Relaxed structures: PtGa2 on Cd2SeTe(001)

The contact is strained to fit the semiconductor's face, in one or more orientations, and the learned potential PET-MAD chose the terminations. DFT then relaxed each cell, with the semiconductor's middle held.

A periodic cell with two interfaces (Cd28Ga39Pt20Se16Te16), relaxed in r2SCAN:
119
Lattice="9.0005 0 0 0 9.0015 0 0.8636 -4.3492 36.7937" pbc="T T T"
Te 4.5 2.25 0.846
Te 9 2.25 0.846
Te 4.5 6.751 0.846
Te 9 6.751 0.846
Cd 4.5 0 2.538
Cd 9 0 2.538
Cd 4.5 4.501 2.538
Cd 9 4.501 2.538
Se 2.25 0 4.008
Se 6.75 0 4.008
Se 2.25 4.501 4.008
Se 6.75 4.501 4.008
Cd 2.25 2.25 5.478
Cd 6.75 2.25 5.478
Cd 2.25 6.751 5.478
Cd 6.75 6.751 5.478
Te 8.998 2.237 7.146
Te 4.526 6.802 7.139
Te 4.508 2.23 7.206
Te 8.981 6.682 7.189
Cd 9.153 -0.022 8.79
Cd 4.357 4.548 8.787
Cd 4.723 -0.024 8.919
Cd 8.847 4.402 8.913
Se 2.381 -0.385 10.221
Se 2.137 4.749 10.204
Se 6.575 4.61 10.349
Se 6.984 0.548 10.416
Ga 1.278 6.73 12.022
Ga 8.105 -0.704 12.348
Ga 2.654 0.882 12.316
Ga 6.427 3.042 12.317
Ga 2.593 3.592 12.389
Ga 7.742 5.751 12.435
Ga 5.295 0.132 12.499
Ga 4.321 6.611 12.644
Ga 0.417 2.133 12.655
Pt 4.466 2.197 13.56
Pt 6.326 -1.631 13.928
Pt 0.911 0.018 13.915
Pt 8.205 3.807 13.908
Pt 2.511 5.603 13.905
Ga 2.771 1.078 15.349
Ga 6.249 2.915 15.344
Ga 5.367 0.254 15.431
Ga 3.575 3.793 15.394
Ga 9.062 1.937 15.495
Ga 7.18 5.539 15.54
Ga 4.484 6.458 15.537
Ga 1.746 -1.656 15.589
Ga 8.089 -0.736 15.577
Ga 0.883 4.655 15.64
Pt 3.586 -0.686 17.049
Pt 7.154 1.184 16.989
Pt 1.919 2.789 17.081
Pt 5.335 4.599 17.108
Pt 8.931 6.462 17.189
Ga 5.409 0.197 18.584
Ga 9.01 1.949 18.615
Ga 0.904 4.603 18.649
Ga 4.447 6.486 18.646
Ga 1.761 -1.603 18.697
Ga 8.06 -0.651 18.654
Ga 2.654 1.002 18.738
Ga 6.295 2.86 18.729
Ga 3.601 3.729 18.803
Ga 7.146 5.549 18.762
Pt 6.261 -1.5 20.251
Pt 4.487 1.805 20.29
Pt 8.151 3.7 20.31
Pt 2.63 5.596 20.297
Pt 0.819 0.187 20.381
Ga 6.245 2.902 21.738
Ga 7.171 5.605 21.729
Ga 4.521 6.412 21.729
Ga 3.573 3.703 21.758
Ga 1.702 -1.658 21.921
Ga 0.893 4.644 21.949
Ga 7.954 -0.558 21.994
Ga 5.363 0.145 22.05
Ga 2.76 0.882 21.972
Ga 9.036 1.996 21.99
Pt 8.792 -2.482 23.332
Pt 5.379 4.658 23.28
Pt 1.976 2.793 23.388
Pt 3.651 -1.038 23.459
Pt 7.064 1.341 23.478
Te 5.918 -2.044 24.864
Te 4.766 2.354 24.864
Te 1.657 -2.026 25.166
Te 9.059 2.316 25.184
Cd 5.351 4.657 26.529
Cd 0.858 4.655 26.649
Cd 5.356 0.162 26.71
Cd 0.859 0.14 26.766
Se 3.136 4.637 28.113
Se 7.577 4.669 28.106
Se 7.58 0.128 28.208
Se 3.134 0.173 28.21
Cd 3.115 -2.129 29.606
Cd 7.6 -2.14 29.627
Cd 3.126 2.442 29.628
Cd 7.613 2.434 29.602
Te 0.864 -2.099 31.316
Te 5.364 -2.099 31.316
Te 0.864 2.402 31.316
Te 5.364 2.402 31.316
Cd 0.864 0.152 33.008
Cd 5.364 0.152 33.008
Cd 0.864 4.652 33.008
Cd 5.364 4.652 33.008
Se 3.114 0.152 34.477
Se 7.614 0.152 34.477
Se 3.114 4.652 34.477
Se 7.614 4.652 34.477
Cd 3.114 -2.099 35.947
Cd 7.614 -2.099 35.947
Cd 3.114 2.402 35.947
Cd 7.614 2.402 35.947
